Relaxed structures from a DFT study of S at the Σ5 (210)[001] symmetric tilt grain boundary in fcc Ag

They can include metastable forms and reference structures, such as a clean host or a free molecule. Learned potentials proposed many of the starting structures, and made any amorphous part.

A periodic cell (Ag115S), relaxed in r2SCAN with the first 14 atoms held:
116
Lattice="8.2101 0 0 0 9.1792 0 0 0 27.2499" pbc="T T T"
Ag 0.471 8.306 0.432
Ag 5.667 8.309 0.444
Ag 3.072 3.769 0.56
Ag 7.18 5.92 0.774
Ag 1.117 1.717 1.297
Ag 5.042 1.726 1.302
Ag 3.082 6.402 1.29
Ag 5.042 6.316 25.948
Ag 3.082 1.812 25.96
Ag 1.117 6.306 25.952
Ag 7.18 1.331 26.476
Ag 3.072 8.359 26.69
Ag 0.471 3.717 26.818
Ag 5.667 3.719 26.806
Ag 0.997 4.59 2.232
Ag 5.156 4.584 2.228
Ag 3.081 9.091 2.208
Ag 7.181 0.135 2.447
Ag 7.187 2.816 3.082
Ag 0.971 7.336 3.071
Ag 5.186 7.333 3.082
Ag 3.074 2.74 3.18
Ag 3.08 5.53 4.028
Ag 7.181 5.542 4.001
Ag 1.07 0.923 4.101
Ag 5.086 0.93 4.103
Ag 1.018 3.693 4.98
Ag 5.143 3.693 4.966
Ag 3.079 8.255 4.979
Ag 7.183 8.26 5.042
Ag 7.194 1.849 5.881
Ag 3.067 1.857 5.932
Ag 1.028 6.45 5.858
Ag 5.128 6.451 5.879
Ag 5.124 0.011 6.843
Ag 3.082 4.621 6.785
Ag 7.18 4.625 6.789
Ag 1.03 0.007 6.853
Ag 5.14 2.773 7.701
Ag 1.016 2.78 7.758
Ag 3.07 7.363 7.758
Ag 7.189 7.362 7.777
Ag 1.026 5.553 8.595
Ag 5.128 5.554 8.644
Ag 3.069 0.941 8.671
Ag 7.187 0.942 8.657
Ag 3.122 3.708 9.526
Ag 7.136 3.714 9.535
Ag 5.129 8.263 9.598
Ag 1.022 8.274 9.654
Ag 5.135 1.92 10.443
Ag 1.014 1.806 10.573
Ag 3.03 6.491 10.555
Ag 7.227 6.483 10.57
Ag 1.027 4.493 11.178
Ag 7.188 0.042 11.383
Ag 3.069 0.056 11.385
Ag 5.126 4.768 11.429
Ag 3.151 2.909 12.311
Ag 7.103 2.924 12.325
Ag 5.103 7.453 12.442
Ag 1.036 7.854 12.801
S 5.15 0.858 13.042
Ag 2.568 5.488 13.168
Ag 7.737 5.488 13.189
Ag 7.75 0.86 14.043
Ag 2.56 0.852 14.063
Ag 5.15 5.392 14.201
Ag 1.043 3.25 14.336
Ag 5.127 2.725 14.864
Ag 3.126 7.415 14.975
Ag 7.146 7.427 14.974
Ag 5.13 0.039 15.822
Ag 3.053 4.549 15.828
Ag 7.228 4.541 15.835
Ag 1.036 9.054 16.071
Ag 3.044 1.823 16.704
Ag 7.23 1.818 16.693
Ag 1.028 6.339 16.716
Ag 5.142 6.428 16.809
Ag 1.033 3.618 17.619
Ag 5.138 3.635 17.612
Ag 3.127 8.25 17.73
Ag 7.149 8.258 17.724
Ag 5.134 0.924 18.59
Ag 3.075 5.479 18.574
Ag 7.197 5.481 18.593
Ag 1.033 0.919 18.672
Ag 3.086 2.733 19.495
Ag 7.186 2.731 19.477
Ag 1.024 7.332 19.496
Ag 5.143 7.324 19.555
Ag 1.037 4.559 20.405
Ag 5.128 4.561 20.389
Ag 3.093 9.173 20.472
Ag 7.18 9.178 20.468
Ag 3.071 6.412 21.316
Ag 1.032 1.833 21.396
Ag 5.132 1.828 21.372
Ag 7.199 6.409 21.367
Ag 7.184 3.645 22.209
Ag 3.084 3.636 22.273
Ag 1.02 8.254 22.272
Ag 5.147 8.255 22.293
Ag 5.088 5.497 23.133
Ag 3.083 0.922 23.225
Ag 7.185 0.935 23.247
Ag 1.074 5.489 23.15
Ag 3.076 7.309 24.073
Ag 0.972 2.734 24.183
Ag 5.188 2.73 24.171
Ag 7.191 7.392 24.174
Ag 7.18 4.716 24.801
Ag 3.085 4.496 25.044
Ag 0.999 9.17 25.016
Ag 5.159 9.166 25.023

A periodic cell (Ag115S), relaxed in r2SCAN with the first 14 atoms held:
116
Lattice="8.2101 0 0 0 9.1792 0 0 0 27.2499" pbc="T T T"
Ag 0.471 8.306 0.432
Ag 5.667 8.309 0.444
Ag 3.072 3.769 0.56
Ag 7.18 5.92 0.774
Ag 1.117 1.717 1.297
Ag 5.042 1.726 1.302
Ag 3.082 6.402 1.29
Ag 5.042 6.316 25.948
Ag 3.082 1.812 25.96
Ag 1.117 6.306 25.952
Ag 7.18 1.331 26.476
Ag 3.072 8.359 26.69
Ag 0.471 3.717 26.818
Ag 5.667 3.719 26.806
Ag 1.001 4.601 2.234
Ag 5.153 4.595 2.232
Ag 3.079 9.097 2.207
Ag 7.185 0.149 2.442
Ag 7.186 2.832 3.079
Ag 0.977 7.348 3.08
Ag 5.188 7.348 3.082
Ag 3.08 2.752 3.181
Ag 3.084 5.545 4.036
Ag 7.183 5.557 4.005
Ag 1.072 0.947 4.102
Ag 5.093 0.948 4.104
Ag 1.019 3.712 4.98
Ag 5.146 3.716 4.982
Ag 3.087 8.277 4.981
Ag 7.183 8.281 5.038
Ag 3.087 1.884 5.939
Ag 7.185 1.874 5.888
Ag 1.033 6.47 5.874
Ag 5.134 6.471 5.88
Ag 1.036 0.04 6.833
Ag 3.08 4.647 6.806
Ag 7.192 4.649 6.811
Ag 5.13 0.046 6.856
Ag 1.026 2.8 7.748
Ag 5.144 2.821 7.737
Ag 3.08 7.405 7.753
Ag 7.192 7.403 7.772
Ag 1.034 5.602 8.604
Ag 5.133 5.59 8.642
Ag 3.063 0.988 8.682
Ag 7.208 0.992 8.669
Ag 3.116 3.729 9.562
Ag 7.157 3.728 9.572
Ag 5.136 8.313 9.599
Ag 1.031 8.377 9.62
Ag 5.137 1.905 10.469
Ag 3.029 6.549 10.523
Ag 7.244 6.546 10.546
Ag 1.027 1.927 10.693
S 1.022 4.553 11.128
Ag 3.046 0.081 11.403
Ag 7.225 0.08 11.399
Ag 5.131 4.752 11.35
Ag 5.126 7.375 12.314
Ag 3.338 2.896 12.456
Ag 6.924 2.908 12.47
Ag 1.035 7.908 12.875
Ag 5.14 0.765 13.102
Ag 2.497 5.448 13.12
Ag 7.809 5.441 13.145
Ag 2.541 0.874 14.08
Ag 7.741 0.876 14.072
Ag 5.151 5.349 14.091
Ag 1.035 3.21 14.542
Ag 5.14 2.751 14.939
Ag 3.198 7.432 14.858
Ag 7.083 7.438 14.858
Ag 5.136 0.061 15.846
Ag 3.085 4.608 15.808
Ag 7.196 4.605 15.823
Ag 1.035 9.022 16.062
Ag 7.248 1.846 16.704
Ag 3.03 1.85 16.705
Ag 1.031 6.351 16.655
Ag 5.141 6.433 16.759
Ag 1.036 3.655 17.609
Ag 5.137 3.659 17.646
Ag 3.132 8.248 17.703
Ag 7.143 8.252 17.699
Ag 5.134 0.938 18.6
Ag 3.074 5.496 18.563
Ag 7.2 5.498 18.581
Ag 1.035 0.931 18.651
Ag 7.191 2.748 19.48
Ag 3.083 2.75 19.495
Ag 1.024 7.341 19.476
Ag 5.146 7.334 19.532
Ag 1.036 4.579 20.402
Ag 5.13 4.581 20.398
Ag 3.089 0.005 20.453
Ag 7.184 0.007 20.453
Ag 3.076 6.428 21.306
Ag 1.031 1.84 21.384
Ag 5.134 1.839 21.369
Ag 7.193 6.42 21.359
Ag 7.185 3.654 22.21
Ag 3.085 3.647 22.271
Ag 1.02 8.262 22.263
Ag 5.144 8.264 22.279
Ag 1.073 5.503 23.146
Ag 5.087 5.508 23.141
Ag 3.081 0.926 23.217
Ag 7.184 0.939 23.242
Ag 3.077 7.317 24.07
Ag 0.972 2.734 24.179
Ag 5.187 2.733 24.17
Ag 7.187 7.397 24.167
Ag 7.181 4.72 24.8
Ag 3.083 4.497 25.042
Ag 0.998 9.17 25.012
Ag 5.158 9.168 25.019

A periodic cell (Ag115S), relaxed in r2SCAN with the first 14 atoms held:
116
Lattice="8.2101 0 0 0 9.1792 0 0 0 27.2499" pbc="T T T"
Ag 0.471 8.306 0.432
Ag 5.667 8.309 0.444
Ag 3.072 3.769 0.56
Ag 7.18 5.92 0.774
Ag 1.117 1.717 1.297
Ag 5.042 1.726 1.302
Ag 3.082 6.402 1.29
Ag 5.042 6.316 25.948
Ag 3.082 1.812 25.96
Ag 1.117 6.306 25.952
Ag 7.18 1.331 26.476
Ag 3.072 8.359 26.69
Ag 0.471 3.717 26.818
Ag 5.667 3.719 26.806
Ag 1 4.578 2.233
Ag 5.157 4.573 2.226
Ag 3.083 9.088 2.203
Ag 7.181 0.132 2.442
Ag 7.186 2.803 3.082
Ag 0.971 7.324 3.063
Ag 5.185 7.319 3.07
Ag 3.076 2.72 3.179
Ag 3.079 5.507 4.019
Ag 7.183 5.522 3.993
Ag 1.072 0.907 4.093
Ag 5.087 0.908 4.103
Ag 1.017 3.659 4.971
Ag 5.142 3.662 4.963
Ag 3.083 8.228 4.96
Ag 7.18 8.237 5.024
Ag 1.026 6.421 5.843
Ag 3.075 1.819 5.94
Ag 7.188 1.814 5.888
Ag 5.132 6.418 5.854
Ag 3.081 4.576 6.769
Ag 7.181 4.576 6.774
Ag 1.033 9.162 6.822
Ag 5.125 9.161 6.849
Ag 5.138 2.721 7.715
Ag 3.087 7.338 7.714
Ag 7.174 7.333 7.736
Ag 1.017 2.734 7.751
Ag 1.027 5.494 8.562
Ag 5.127 5.505 8.592
Ag 3.067 0.884 8.705
Ag 7.192 0.885 8.685
Ag 3.129 3.641 9.521
Ag 7.127 3.647 9.536
Ag 1.028 8.218 9.557
Ag 5.13 8.258 9.621
Ag 3.051 6.42 10.427
Ag 7.206 6.406 10.444
Ag 1.019 1.783 10.539
Ag 5.138 1.824 10.492
Ag 1.029 4.456 11.172
Ag 5.117 4.702 11.387
Ag 7.294 9.117 11.45
Ag 2.966 9.13 11.471
Ag 3.18 2.916 12.332
Ag 5.118 7.362 12.305
Ag 7.066 2.962 12.368
Ag 5.152 0.806 13.056
Ag 2.578 5.599 13.094
Ag 7.757 5.632 13.122
S 1.039 7.986 13.102
Ag 7.723 0.975 14.118
Ag 2.606 0.991 14.164
Ag 5.159 5.421 14.161
Ag 1.039 3.378 14.275
Ag 5.127 2.789 14.895
Ag 3.182 7.507 14.954
Ag 7.079 7.523 14.962
Ag 3.046 4.632 15.803
Ag 7.239 4.631 15.813
Ag 5.131 0.139 15.851
Ag 1.036 9.126 16.13
Ag 7.229 1.901 16.728
Ag 1.03 6.412 16.711
Ag 3.052 1.906 16.762
Ag 5.14 6.482 16.776
Ag 1.032 3.691 17.618
Ag 5.141 3.705 17.629
Ag 3.136 8.297 17.737
Ag 7.139 8.306 17.735
Ag 5.136 0.98 18.631
Ag 3.081 5.53 18.562
Ag 7.193 5.532 18.581
Ag 1.034 0.986 18.696
Ag 3.089 2.794 19.514
Ag 7.186 2.788 19.494
Ag 1.024 7.38 19.5
Ag 5.144 7.365 19.546
Ag 1.036 4.61 20.404
Ag 5.131 4.61 20.402
Ag 3.092 0.038 20.477
Ag 7.181 0.041 20.478
Ag 3.076 6.45 21.312
Ag 1.03 1.872 21.408
Ag 5.136 1.871 21.391
Ag 7.194 6.445 21.366
Ag 7.187 3.679 22.221
Ag 3.084 3.672 22.279
Ag 1.018 8.286 22.275
Ag 5.146 8.286 22.29
Ag 5.09 5.524 23.145
Ag 3.084 0.946 23.226
Ag 1.072 5.517 23.15
Ag 7.183 0.959 23.257
Ag 3.077 7.327 24.07
Ag 5.187 2.75 24.18
Ag 0.972 2.753 24.187
Ag 7.188 7.413 24.175
Ag 7.181 4.734 24.809
Ag 1.001 0.005 25.017
Ag 5.155 0 25.025
Ag 3.084 4.504 25.047

A periodic cell (Ag116S), relaxed in r2SCAN with the first 14 atoms held:
117
Lattice="8.2101 0 0 0 9.1792 0 0 0 27.2499" pbc="T T T"
Ag 0.471 8.306 0.432
Ag 5.667 8.309 0.444
Ag 3.072 3.769 0.56
Ag 7.18 5.92 0.774
Ag 1.117 1.717 1.297
Ag 5.042 1.726 1.302
Ag 3.082 6.402 1.29
Ag 5.042 6.316 25.948
Ag 3.082 1.812 25.96
Ag 1.117 6.306 25.952
Ag 7.18 1.331 26.476
Ag 3.072 8.359 26.69
Ag 0.471 3.717 26.818
Ag 5.667 3.719 26.806
Ag 1.005 4.582 2.217
Ag 5.155 4.579 2.206
Ag 3.088 9.093 2.171
Ag 7.18 0.145 2.421
Ag 7.191 2.814 3.049
Ag 0.973 7.326 3.03
Ag 5.192 7.319 3.038
Ag 3.08 2.717 3.162
Ag 7.186 5.522 3.948
Ag 3.085 5.5 3.999
Ag 1.08 0.9 4.059
Ag 5.088 0.915 4.085
Ag 1.038 3.644 4.946
Ag 5.135 3.664 4.912
Ag 3.094 8.227 4.888
Ag 7.174 8.237 4.966
Ag 7.214 1.797 5.831
Ag 1.025 6.403 5.775
Ag 5.148 6.402 5.811
Ag 3.058 1.795 5.917
Ag 7.209 4.541 6.707
Ag 3.074 4.569 6.761
Ag 1.029 9.13 6.774
Ag 5.13 9.174 6.827
Ag 5.156 2.742 7.563
Ag 3.08 7.344 7.56
Ag 7.208 7.364 7.601
Ag 1.02 2.719 7.733
Ag 5.145 5.369 8.517
Ag 1.025 5.465 8.485
Ag 7.305 0.895 8.63
Ag 2.928 0.801 8.671
Ag 3.009 3.586 9.564
Ag 5.197 8.2 9.551
Ag 7.257 3.535 9.701
Ag 0.961 8.239 9.792
S 7.15 6.254 9.955
Ag 5.094 1.783 10.062
Ag 3.107 6.402 10.078
Ag 1.098 1.852 10.914
Ag 1.093 4.739 11.331
Ag 7.088 0.167 11.429
Ag 5.022 4.454 11.39
Ag 3.184 9.094 11.39
Ag 7.13 6.411 12.422
Ag 5.086 1.789 12.654
Ag 3.104 6.33 12.668
Ag 2.899 3.482 13.046
Ag 7.316 3.491 12.959
Ag 1.004 8.256 13.022
Ag 5.126 8.194 13.241
Ag 2.951 0.826 14.118
Ag 7.256 0.851 14.146
Ag 5.199 5.342 14.142
Ag 0.945 5.428 14.143
Ag 1 2.687 14.991
Ag 5.113 2.716 15.148
Ag 7.185 7.303 15.052
Ag 3.05 7.331 15.16
Ag 3.048 4.534 15.877
Ag 7.189 4.506 15.947
Ag 1.003 9.115 15.969
Ag 5.119 9.147 15.961
Ag 3.04 1.782 16.856
Ag 7.19 1.779 16.868
Ag 0.999 6.367 16.881
Ag 5.13 6.366 16.853
Ag 1.029 3.623 17.757
Ag 5.105 3.637 17.784
Ag 3.074 8.232 17.823
Ag 7.162 8.218 17.784
Ag 1.016 0.88 18.709
Ag 5.117 0.892 18.695
Ag 3.069 5.471 18.652
Ag 7.17 5.467 18.689
Ag 3.065 2.714 19.596
Ag 7.176 2.713 19.576
Ag 1.003 7.314 19.604
Ag 5.132 7.311 19.601
Ag 1.026 4.556 20.477
Ag 5.113 4.557 20.488
Ag 3.073 9.16 20.534
Ag 7.169 9.162 20.518
Ag 1.017 1.816 21.44
Ag 5.123 1.817 21.439
Ag 3.07 6.41 21.373
Ag 7.175 6.403 21.443
Ag 3.069 3.629 22.331
Ag 7.178 3.634 22.265
Ag 5.139 8.249 22.332
Ag 1.003 8.252 22.329
Ag 1.072 5.492 23.187
Ag 5.073 5.494 23.19
Ag 3.072 0.915 23.258
Ag 7.178 0.932 23.289
Ag 3.071 7.316 24.097
Ag 0.964 2.731 24.209
Ag 5.183 2.732 24.2
Ag 7.182 7.406 24.228
Ag 7.18 4.725 24.82
Ag 0.998 9.178 25.04
Ag 5.151 9.178 25.043
Ag 3.077 4.495 25.071

A slab (Ag116S), relaxed in r2SCAN with the first 14 atoms held:
117
Lattice="8.2101 0 0 0 9.1792 0 0 0 39.11" pbc="T T F"
Ag 3.078 1.824 18.269
Ag 1.123 6.32 18.259
Ag 5.03 6.319 18.262
Ag 7.179 1.344 18.791
Ag 3.076 8.377 19.001
Ag 0.474 3.728 19.126
Ag 5.678 3.731 19.127
Ag 0.474 8.318 19.984
Ag 5.678 8.321 19.983
Ag 3.076 3.787 20.109
Ag 7.179 5.934 20.319
Ag 5.03 1.729 20.848
Ag 3.078 6.414 20.842
Ag 1.123 1.731 20.851
S 5.127 8.152 5.79
Ag 3.165 0.939 6.425
Ag 7.099 0.938 6.422
Ag 5.134 5.582 6.411
Ag 1.027 2.664 7.22
Ag 5.134 2.883 7.231
Ag 7.217 7.357 7.244
Ag 3.05 7.356 7.253
Ag 3.018 4.582 8.05
Ag 7.249 4.584 8.053
Ag 1.029 9.172 8.1
Ag 5.131 0.05 8.251
Ag 1.025 6.431 8.953
Ag 3.069 1.877 9.073
Ag 7.196 1.876 9.068
Ag 5.138 6.416 9.099
Ag 1.028 3.708 9.951
Ag 5.132 3.699 9.977
Ag 3.051 8.279 9.995
Ag 7.215 8.282 9.99
Ag 1.03 0.945 10.93
Ag 5.13 0.946 10.914
Ag 3.057 5.53 10.852
Ag 7.208 5.527 10.87
Ag 3.075 2.779 11.814
Ag 7.191 2.776 11.801
Ag 1.019 7.361 11.824
Ag 5.141 7.375 11.803
Ag 1.032 4.613 12.714
Ag 5.126 4.62 12.7
Ag 3.079 0.033 12.76
Ag 7.185 0.034 12.755
Ag 3.082 6.454 13.618
Ag 1.027 1.866 13.696
Ag 5.133 1.864 13.681
Ag 7.182 6.449 13.668
Ag 7.182 3.684 14.519
Ag 3.079 3.673 14.573
Ag 1.016 8.289 14.58
Ag 5.141 8.286 14.572
Ag 3.077 0.951 15.526
Ag 1.067 5.528 15.451
Ag 5.086 5.525 15.451
Ag 7.181 0.961 15.55
Ag 3.077 7.339 16.378
Ag 0.967 2.758 16.486
Ag 5.185 2.759 16.478
Ag 7.181 7.42 16.48
Ag 7.18 4.743 17.116
Ag 0.996 0.01 17.323
Ag 5.154 0.009 17.316
Ag 3.075 4.51 17.343
Ag 0.996 4.599 21.789
Ag 5.154 4.595 21.791
Ag 3.076 9.098 21.764
Ag 7.181 0.151 21.993
Ag 7.182 2.828 22.623
Ag 0.967 7.342 22.626
Ag 5.188 7.342 22.624
Ag 3.078 2.749 22.729
Ag 3.08 5.533 23.584
Ag 7.181 5.543 23.561
Ag 1.071 0.931 23.654
Ag 5.086 0.933 23.652
Ag 1.016 3.691 24.535
Ag 5.143 3.691 24.543
Ag 3.08 8.253 24.528
Ag 7.184 8.264 24.585
Ag 7.186 1.853 25.43
Ag 1.028 6.443 25.42
Ag 5.133 6.446 25.428
Ag 3.081 1.86 25.484
Ag 1.035 0.017 26.388
Ag 5.127 0.019 26.386
Ag 3.082 4.617 26.35
Ag 7.186 4.617 26.355
Ag 1.022 2.773 27.297
Ag 5.141 2.774 27.301
Ag 3.078 7.362 27.286
Ag 7.191 7.359 27.3
Ag 3.074 0.941 28.238
Ag 7.195 0.94 28.221
Ag 1.031 5.534 28.2
Ag 5.132 5.528 28.205
Ag 3.068 3.707 29.119
Ag 7.203 3.71 29.125
Ag 1.031 8.306 29.146
Ag 5.134 8.301 29.129
Ag 5.141 1.871 30.024
Ag 3.088 6.477 30.02
Ag 7.183 6.476 30.025
Ag 1.028 1.843 30.114
Ag 3.032 0.015 31.041
Ag 7.241 0.017 31.033
Ag 1.033 4.573 31.008
Ag 5.137 4.614 30.989
Ag 3.099 2.787 31.843
Ag 1.031 7.34 31.844
Ag 7.175 2.787 31.851
Ag 5.136 7.393 31.885
Ag 5.138 0.962 32.628
Ag 3.091 5.558 32.645
Ag 7.184 5.554 32.648

A slab (Ag116S), relaxed in r2SCAN with the first 14 atoms held:
117
Lattice="8.2101 0 0 0 9.1792 0 0 0 39.11" pbc="T T F"
Ag 3.078 1.824 18.269
Ag 1.123 6.32 18.259
Ag 5.03 6.319 18.262
Ag 7.179 1.344 18.791
Ag 3.076 8.377 19.001
Ag 0.474 3.728 19.126
Ag 5.678 3.731 19.127
Ag 0.474 8.318 19.984
Ag 5.678 8.321 19.983
Ag 3.076 3.787 20.109
Ag 7.179 5.934 20.319
Ag 5.03 1.729 20.848
Ag 3.078 6.414 20.842
Ag 1.123 1.731 20.851
Ag 3.085 0.967 6.457
Ag 7.181 0.963 6.455
Ag 5.134 5.55 6.474
Ag 5.132 2.802 7.217
Ag 1.028 2.749 7.26
Ag 3.096 7.376 7.259
Ag 7.171 7.376 7.254
Ag 5.133 0.023 8.113
Ag 3.028 4.603 8.062
Ag 7.237 4.604 8.069
Ag 1.03 9.161 8.096
Ag 1.026 6.431 8.989
Ag 3.085 1.886 9.083
Ag 7.178 1.885 9.079
Ag 5.136 6.458 9.08
Ag 1.027 3.715 9.957
Ag 5.131 3.709 9.976
Ag 3.065 8.295 9.985
Ag 7.199 8.298 9.979
Ag 1.028 0.943 10.906
Ag 5.129 0.936 10.9
Ag 3.07 5.529 10.867
Ag 7.192 5.528 10.883
Ag 3.075 2.771 11.818
Ag 7.189 2.767 11.805
Ag 1.02 7.361 11.808
Ag 5.138 7.361 11.803
Ag 1.032 4.604 12.716
Ag 5.125 4.608 12.72
Ag 3.078 0.025 12.754
Ag 7.184 0.026 12.75
Ag 3.078 6.449 13.622
Ag 1.026 1.852 13.688
Ag 5.131 1.856 13.678
Ag 7.184 6.441 13.675
Ag 7.182 3.672 14.521
Ag 3.078 3.662 14.578
Ag 1.015 8.279 14.573
Ag 5.14 8.279 14.562
Ag 3.078 0.942 15.523
Ag 7.18 0.952 15.546
Ag 1.07 5.518 15.453
Ag 5.085 5.522 15.456
Ag 3.076 7.337 16.379
Ag 0.966 2.752 16.482
Ag 5.188 2.751 16.486
Ag 7.181 7.416 16.48
Ag 7.181 4.739 17.116
Ag 0.995 0.008 17.321
Ag 5.154 0.002 17.315
Ag 3.077 4.508 17.344
Ag 0.997 4.601 21.792
Ag 5.155 4.591 21.795
Ag 3.079 9.099 21.766
Ag 7.181 0.151 21.994
Ag 7.186 2.827 22.635
Ag 0.969 7.347 22.633
Ag 5.19 7.342 22.621
Ag 3.074 2.748 22.734
Ag 3.08 5.535 23.587
Ag 7.182 5.546 23.563
Ag 1.069 0.93 23.66
Ag 5.087 0.94 23.657
Ag 1.017 3.695 24.54
Ag 5.143 3.691 24.544
Ag 3.081 8.261 24.532
Ag 7.184 8.269 24.589
Ag 7.19 1.855 25.444
Ag 1.029 6.447 25.423
Ag 5.132 6.452 25.421
Ag 3.075 1.862 25.496
Ag 1.034 0.023 26.411
Ag 5.128 0.025 26.388
Ag 3.087 4.617 26.355
Ag 7.18 4.618 26.36
Ag 1.023 2.787 27.314
Ag 5.14 2.768 27.308
Ag 3.083 7.363 27.29
Ag 7.185 7.36 27.305
Ag 7.175 0.95 28.24
Ag 1.03 5.534 28.185
Ag 5.133 5.525 28.204
Ag 3.093 0.949 28.255
Ag 3.109 3.69 29.138
Ag 7.162 3.692 29.148
Ag 1.031 8.289 29.134
Ag 5.135 8.311 29.127
Ag 3.124 6.475 30.038
Ag 7.146 6.472 30.043
Ag 1.028 1.805 30.071
Ag 5.138 1.903 30.121
Ag 1.033 4.621 30.818
Ag 3.073 0 31.035
Ag 7.199 0.003 31.026
Ag 5.135 4.587 31.076
Ag 1.029 7.417 31.805
Ag 3.001 2.736 31.944
Ag 5.136 7.312 31.942
Ag 7.27 2.735 31.953
Ag 5.139 0.935 32.671
Ag 3.008 5.568 32.705
Ag 7.261 5.563 32.708
S 1.034 3.972 33.328

A slab (Ag116S), relaxed in r2SCAN with the first 14 atoms held:
117
Lattice="8.2101 0 0 0 9.1792 0 0 0 39.11" pbc="T T F"
Ag 3.078 1.824 18.269
Ag 1.123 6.32 18.259
Ag 5.03 6.319 18.262
Ag 7.179 1.344 18.791
Ag 3.076 8.377 19.001
Ag 0.474 3.728 19.126
Ag 5.678 3.731 19.127
Ag 0.474 8.318 19.984
Ag 5.678 8.321 19.983
Ag 3.076 3.787 20.109
Ag 7.179 5.934 20.319
Ag 5.03 1.729 20.848
Ag 3.078 6.414 20.842
Ag 1.123 1.731 20.851
S 7.047 3.464 5.835
Ag 3.028 0.874 6.436
Ag 7.176 0.954 6.405
Ag 5.189 5.505 6.428
Ag 5.01 2.743 7.189
Ag 1.049 2.8 7.163
Ag 3.138 7.327 7.243
Ag 7.156 7.442 7.253
Ag 5.119 0.013 8.125
Ag 3.039 4.621 8.09
Ag 7.275 4.654 8.129
Ag 1.016 9.161 8.107
Ag 3.046 1.893 9.028
Ag 1.042 6.453 9.018
Ag 7.187 1.857 9.097
Ag 5.133 6.438 9.065
Ag 1.036 3.696 9.962
Ag 5.131 3.686 9.955
Ag 3.061 8.292 9.988
Ag 7.189 8.294 9.98
Ag 1.035 0.943 10.903
Ag 5.106 0.943 10.881
Ag 3.075 5.527 10.887
Ag 7.19 5.522 10.858
Ag 3.077 2.769 11.815
Ag 7.184 2.777 11.802
Ag 1.013 7.369 11.817
Ag 5.139 7.366 11.795
Ag 7.178 0.035 12.733
Ag 1.031 4.606 12.72
Ag 5.126 4.61 12.712
Ag 3.08 0.031 12.754
Ag 3.078 6.455 13.624
Ag 1.024 1.857 13.682
Ag 5.131 1.855 13.674
Ag 7.182 6.439 13.662
Ag 7.179 3.673 14.524
Ag 3.081 3.664 14.578
Ag 1.013 8.286 14.572
Ag 5.14 8.28 14.561
Ag 3.076 0.945 15.522
Ag 7.179 0.952 15.54
Ag 1.069 5.521 15.454
Ag 5.083 5.524 15.453
Ag 3.076 7.338 16.38
Ag 0.966 2.755 16.48
Ag 5.187 2.751 16.482
Ag 7.181 7.415 16.466
Ag 7.18 4.741 17.114
Ag 0.994 0.011 17.321
Ag 5.154 0.003 17.315
Ag 3.077 4.508 17.344
Ag 0.995 4.6 21.79
Ag 5.153 4.596 21.793
Ag 3.076 9.097 21.768
Ag 7.18 0.151 21.993
Ag 7.181 2.828 22.631
Ag 0.965 7.343 22.628
Ag 5.188 7.343 22.626
Ag 3.076 2.749 22.731
Ag 3.078 5.535 23.588
Ag 7.18 5.544 23.567
Ag 1.069 0.932 23.657
Ag 5.084 0.935 23.654
Ag 1.014 3.693 24.539
Ag 5.139 3.692 24.547
Ag 3.078 8.255 24.534
Ag 7.181 8.266 24.589
Ag 7.183 1.855 25.435
Ag 1.025 6.446 25.424
Ag 5.13 6.449 25.433
Ag 3.078 1.862 25.489
Ag 1.031 0.019 26.395
Ag 5.124 0.022 26.391
Ag 3.078 4.619 26.357
Ag 7.182 4.619 26.362
Ag 1.018 2.776 27.304
Ag 5.138 2.776 27.308
Ag 3.073 7.365 27.292
Ag 7.188 7.362 27.306
Ag 3.069 0.944 28.245
Ag 7.19 0.944 28.227
Ag 1.026 5.536 28.206
Ag 5.128 5.531 28.211
Ag 3.063 3.71 29.127
Ag 7.197 3.713 29.133
Ag 5.129 8.303 29.135
Ag 1.026 8.309 29.154
Ag 5.135 1.874 30.032
Ag 3.083 6.48 30.028
Ag 7.177 6.479 30.033
Ag 1.023 1.846 30.122
Ag 3.026 0.018 31.049
Ag 7.234 0.02 31.04
Ag 1.027 4.576 31.017
Ag 5.131 4.617 30.999
Ag 3.093 2.79 31.853
Ag 7.17 2.791 31.859
Ag 1.025 7.342 31.85
Ag 5.13 7.396 31.892
Ag 5.132 0.967 32.637
Ag 3.084 5.561 32.654
Ag 7.178 5.556 32.657
